Relaxed surfaces of ZnGe3Ni2 (P-4m2)

Miller indices refer to the conventional cell with roughly a = 4.0 Å, c = 5.6 Å. A slab's termination, or an adsorbate's site, needn't be the most stable one. Unless it was free, the lattice is the bulk crystal's, which may come from another functional.

A (101) slab (15 Ge, 10 Ni and 5 Zn atoms), relaxed in r2SCAN with the first 10 atoms held:
30
Lattice="3.9929 0 0 0 6.8712 0 0 0 28.6029" pbc="T T F"
Ge 1.996 3.391 11.864
Ge 0 6.826 11.864
Zn 0 2.231 13.489
Ge 1.996 5.666 13.489
Ni 1.996 3.4 14.324
Ni 0 6.772 14.279
Ge 1.996 1.07 15.114
Ge 0 4.506 15.114
Ge 1.996 3.346 16.739
Zn 0 6.782 16.739
Ge 1.996 3.429 6.985
Zn 0 0.022 7.386
Ni 0 4.541 7.808
Ni 1.996 1.223 7.971
Ge 1.996 5.671 8.533
Ge 0 2.351 8.583
Ge 1.996 1.112 10.31
Zn 0 4.546 10.273
Ni 0 2.221 11.032
Ni 1.996 5.713 11.057
Ni 0 4.448 17.501
Ni 1.996 1.088 17.601
Ge 0 2.195 18.417
Ge 1.996 5.624 18.375
Ge 1.996 1.051 20.049
Zn 0 4.491 19.971
Ni 0 2.159 20.833
Ni 1.996 5.664 20.799
Ge 1.996 3.367 21.468
Ge 0 6.734 21.597

A (100) slab (12 Ge, 8 Ni and 4 Zn atoms), relaxed in r2SCAN with the first 12 atoms held:
24
Lattice="3.9929 0 0 0 5.592 0 0 0 27.9551" pbc="T T F"
Ge 1.996 0 10.983
Ge 1.996 2.796 10.983
Ni 0 4.155 10.983
Zn 0 0 12.979
Ni 1.996 1.437 12.979
Ge 0 2.796 12.979
Ge 1.996 0 14.976
Ge 1.996 2.796 14.976
Ni 0 4.155 14.976
Zn 0 0 16.972
Ni 1.996 1.437 16.972
Ge 0 2.796 16.972
Ge 1.996 2.706 6.82
Ni 0 4.17 6.994
Ge 1.996 0.008 7.097
Ge 0 2.811 8.884
Zn 0 0.011 8.981
Ni 1.996 1.474 9.036
Ge 1.996 0.001 18.96
Ge 1.996 2.836 18.951
Ni 0 4.125 18.979
Zn 0 0.087 20.825
Ni 1.996 1.544 20.846
Ge 0 2.812 21.058

A (201) slab (18 Ge, 12 Ni and 6 Zn atoms), relaxed in r2SCAN with the first 14 atoms held:
36
Lattice="3.9929 0 0 0 11.8753 0 0 0 25.2613" pbc="T T F"
Ge 1.996 0.619 10.75
Ge 0 6.557 10.75
Ni 0 1.899 11.207
Ge 1.996 3.253 11.691
Zn 0 9.19 11.691
Ni 1.996 10.543 12.174
Ge 1.996 5.886 12.631
Ge 0 11.823 12.631
Ni 0 7.166 13.088
Zn 0 2.581 13.571
Ge 1.996 8.519 13.571
Ni 1.996 3.934 14.054
Ge 0 5.215 14.511
Ge 1.996 11.152 14.511
Ge 1.996 2.132 7.024
Ni 0 3.463 7.535
Ge 1.996 4.672 8.02
Zn 0 10.678 8.357
Ni 1.996 0.167 8.477
Ge 1.996 7.197 8.715
Ge 0 1.452 8.764
Ni 0 8.425 9.323
Ge 1.996 9.805 9.748
Zn 0 3.976 9.884
Ni 1.996 5.289 10.377
Ni 0 0.519 14.927
Ge 1.996 1.891 15.407
Zn 0 7.89 15.441
Ni 1.996 9.26 15.924
Ge 1.996 4.648 16.395
Ge 0 10.48 16.43
Ni 0 5.858 16.857
Ge 1.996 7.22 17.134
Zn 0 1.362 17.179
Ni 1.996 2.721 17.656
Ge 0 3.837 18.239

A (113) slab (42 Ge, 28 Ni and 14 Zn atoms), relaxed in r2SCAN with the first 32 atoms held:
84
Lattice="10.535 0 0 -3.0267 10.8805 0 0 0 24.869" pbc="T T F"
Ni 7.514 0.625 10.522
Ni 6.001 6.065 10.522
Ge 8.992 2.501 10.879
Ge 8.236 5.222 10.879
Ge 7.479 7.942 10.879
Ge 6.722 10.662 10.879
Ni 0.692 1.658 11.235
Ni -0.821 7.098 11.235
Zn 2.968 0.826 11.657
Ge 2.212 3.546 11.657
Zn 1.455 6.266 11.657
Ge 0.698 8.986 11.657
Ni 4.488 2.714 12.078
Ni 2.974 8.154 12.078
Ge 6.722 1.87 12.434
Ge 5.966 4.59 12.434
Ge 5.209 7.31 12.434
Ge 4.452 10.03 12.434
Ni 8.201 3.747 12.791
Ni 6.687 9.187 12.791
Ge 0.698 0.194 13.212
Zn -0.058 2.914 13.212
Ge -0.815 5.634 13.212
Zn -1.572 8.355 13.212
Ni 1.461 4.802 13.633
Ni -0.053 10.243 13.633
Ge 4.452 1.239 13.99
Ge 3.696 3.959 13.99
Ge 2.939 6.679 13.99
Ge 2.182 9.399 13.99
Ni 6.687 0.395 14.347
Ni 5.174 5.835 14.347
Ge -0.571 2.895 7.075
Zn 10.15 0.433 7.532
Ni 1.563 1.957 7.608
Ge 2.632 6.345 7.637
Ge 1.478 9.316 7.627
Ge 3.807 0.995 7.717
Ge 3.067 3.759 7.791
Ni 3.586 8.352 8.215
Ni 5.233 2.877 8.274
Zn 7.619 2.05 8.506
Ge -0.78 8.495 8.531
Ge 5.202 10.119 8.51
Ge 6.654 4.754 8.607
Zn 5.927 7.563 8.598
Ni 8.973 4.079 8.892
Ni 7.591 9.395 9.033
Ge -0.163 5.976 9.125
Ge 1.622 0.36 9.344
Ge 0.69 3.211 9.369
Ni 2.077 5.123 9.638
Ni 0.728 10.317 9.719
Ni 1.393 7.756 9.751
Ge 5.196 1.403 10.082
Zn 4.386 4.208 10.128
Ge 3.743 6.863 10.081
Zn 3.029 9.678 10.128
Zn 6.003 10.548 14.717
Ge 8.129 2.265 14.822
Zn 7.375 5.015 14.767
Ge 6.81 7.693 14.773
Ni -0.781 4.214 15.123
Ni -1.496 6.756 15.148
Ni -0.052 1.637 15.249
Ge 2.139 0.716 15.487
Ge -0.178 8.663 15.529
Ge 1.466 3.517 15.734
Ni 2.059 7.864 15.826
Ni 3.635 2.597 15.992
Zn 4.415 7.167 16.199
Ge 5.254 4.348 16.299
Ge 3.772 9.748 16.319
Zn 5.889 1.618 16.389
Ge 0.702 5.962 16.395
Ni 6.015 8.979 16.573
Ni 7.504 3.588 16.698
Ge 8.168 8.088 17.146
Ge 7.379 10.846 17.086
Ge 8.853 5.506 17.232
Ge 9.371 2.359 17.253
Zn 1.518 9.777 17.317
Ni -0.944 10.072 17.255
Ge 3.402 1.084 17.788

A (101) slab (9 Ge, 6 Ni and 3 Zn atoms), relaxed in RPBE with the first 10 atoms held:
18
Lattice="4.0831 0 0 0 7.0408 0 0 0 22.296" pbc="T T F"
Ge 2.042 1.139 5.698
Zn 0 4.674 6.101
Ni 0 2.269 6.562
Ni 2.042 5.915 6.677
Ge 0 0.023 7.336
Ge 2.042 3.436 7.313
Zn 0 2.305 9.066
Ge 2.042 5.825 9.066
Ni 2.042 3.506 9.922
Ni 0 6.961 9.874
Ge 2.042 1.108 10.737
Ge 0 4.644 10.754
Ge 2.042 3.468 12.445
Zn 0 7.008 12.386
Ni 2.042 1.171 13.226
Ni 0 4.605 13.217
Ge 2.042 5.849 13.87
Ge 0 2.27 14.037

A (101) slab (9 Ge, 6 Ni and 3 Zn atoms), relaxed in RPBE with the first 10 atoms held:
18
Lattice="4.0831 0 0 0 7.0408 0 0 0 22.296" pbc="T T F"
Ge 0 2.272 5.768
Ge 2.042 5.849 5.938
Ni 2.042 1.173 6.579
Ni 0 4.605 6.596
Ge 2.042 3.47 7.358
Zn 0 7.009 7.416
Ge 2.042 1.121 9.066
Ge 0 4.642 9.066
Ni 2.042 3.506 9.874
Ni 0 6.961 9.922
Zn 0 2.31 10.687
Ge 2.042 5.832 10.654
Ge 0 0.022 12.434
Ge 2.042 3.428 12.46
Ni 2.042 5.909 13.056
Ni 0 2.264 13.2
Zn 0 4.672 13.643
Ge 2.042 1.134 14.066

A (101) slab with CO added as an adsorbate (1 C, 18 Ge, 12 Ni, 1 O and 6 Zn atoms), relaxed in RPBE with the first 20 atoms held:
38
Lattice="4.0831 7.0408 0 -4.0831 7.0408 0 0 0 22.296" pbc="T T F"
Ge 0 2.272 5.768
Ge 0 9.313 5.768
Ge -2.042 5.849 5.938
Ge 2.042 5.849 5.938
Ni 0 4.605 6.596
Ni -2.042 8.214 6.579
Ni 2.042 8.214 6.579
Ni 0 11.646 6.596
Zn 0 7.009 7.416
Ge -2.042 10.511 7.358
Ge 2.042 10.511 7.358
Zn 0 14.049 7.416
Ge 0 4.642 9.066
Ge -2.042 8.162 9.066
Ge 2.042 8.162 9.066
Ge 0 11.682 9.066
Ni 0 6.961 9.922
Ni -2.042 10.547 9.874
Ni 2.042 10.547 9.874
Ni 0 14.001 9.922
Ge -2.042 5.836 10.614
Zn 0 2.3 10.672
Zn 0 9.341 10.672
Ge 2.042 5.817 10.849
Ge 0.053 7.034 12.44
Ge 4.031 7.034 12.44
Ge -2.042 10.419 12.414
Ge 2.042 10.461 12.354
Ni -2.041 5.921 12.988
Ni -0.004 2.236 13.189
Ni 0.004 9.277 13.19
Ni 2.042 5.855 13.501
Zn -0.063 4.62 13.621
Zn 0.063 11.661 13.621
Ge -2.042 8.169 14.029
Ge 2.042 8.394 14.154
C 2.041 5.651 15.271
O 2.041 5.519 16.427

A (101) slab with CO added as an adsorbate (1 C, 18 Ge, 12 Ni, 1 O and 6 Zn atoms), relaxed in RPBE with the first 20 atoms held:
38
Lattice="4.0831 7.0408 0 -4.0831 7.0408 0 0 0 22.296" pbc="T T F"
Ge -2.042 8.18 5.698
Ge 2.042 8.18 5.698
Zn 0 4.674 6.101
Zn 0 11.715 6.101
Ni 0 2.269 6.562
Ni 0 9.31 6.562
Ni -2.042 5.915 6.677
Ni 2.042 5.915 6.677
Ge 0 0.023 7.336
Ge 0 7.064 7.336
Ge -2.042 10.477 7.313
Ge 2.042 10.477 7.313
Zn 0 2.305 9.066
Ge -2.042 5.825 9.066
Ge 2.042 5.825 9.066
Zn 0 9.346 9.066
Ni 0 6.961 9.874
Ni -2.042 10.547 9.922
Ni 2.042 10.547 9.922
Ni 0 14.001 9.874
Ge -2.034 8.151 10.711
Ge 2.034 8.151 10.711
Ge 0 11.681 10.74
Ge 0 4.654 10.823
Zn 0 14.061 12.28
Zn 0 6.949 12.396
Ge -2.005 3.498 12.456
Ge 2.006 3.498 12.456
Ni -2.031 8.222 13.208
Ni 2.031 8.222 13.208
Ni 0.001 11.647 13.229
Ni 0 4.613 13.583
Ge -2.165 5.925 13.857
Ge 2.166 5.925 13.857
Ge 0 2.078 14.047
Ge 0 9.307 13.979
C 0 4.628 15.362
O 0 4.668 16.524

A (101) slab (18 Ge, 12 Ni and 6 Zn atoms), relaxed in RPBE with the first 20 atoms held:
36
Lattice="4.0831 7.0408 0 -4.0831 7.0408 0 0 0 22.296" pbc="T T F"
Ge 0 2.272 5.768
Ge 0 9.313 5.768
Ge -2.042 5.849 5.938
Ge 2.042 5.849 5.938
Ni 0 4.605 6.596
Ni -2.042 8.214 6.579
Ni 2.042 8.214 6.579
Ni 0 11.646 6.596
Zn 0 7.009 7.416
Ge -2.042 10.511 7.358
Ge 2.042 10.511 7.358
Zn 0 14.049 7.416
Ge 0 4.642 9.066
Ge -2.042 8.162 9.066
Ge 2.042 8.162 9.066
Ge 0 11.682 9.066
Ni 0 6.961 9.922
Ni -2.042 10.547 9.874
Ni 2.042 10.547 9.874
Ni 0 14.001 9.922
Ge -2.042 5.828 10.646
Zn 0 2.31 10.689
Ge 2.042 5.827 10.65
Zn 0 9.351 10.689
Ge -0.001 0.017 12.436
Ge 0.001 7.058 12.436
Ge -2.042 10.46 12.455
Ge 2.042 10.46 12.452
Ni -2.042 5.902 13.043
Ni 2.042 5.901 13.049
Ni 0 2.258 13.207
Ni 0 9.299 13.207
Zn -0.001 4.665 13.646
Zn 0.001 11.706 13.646
Ge -2.042 8.178 14.061
Ge 2.042 8.18 14.063
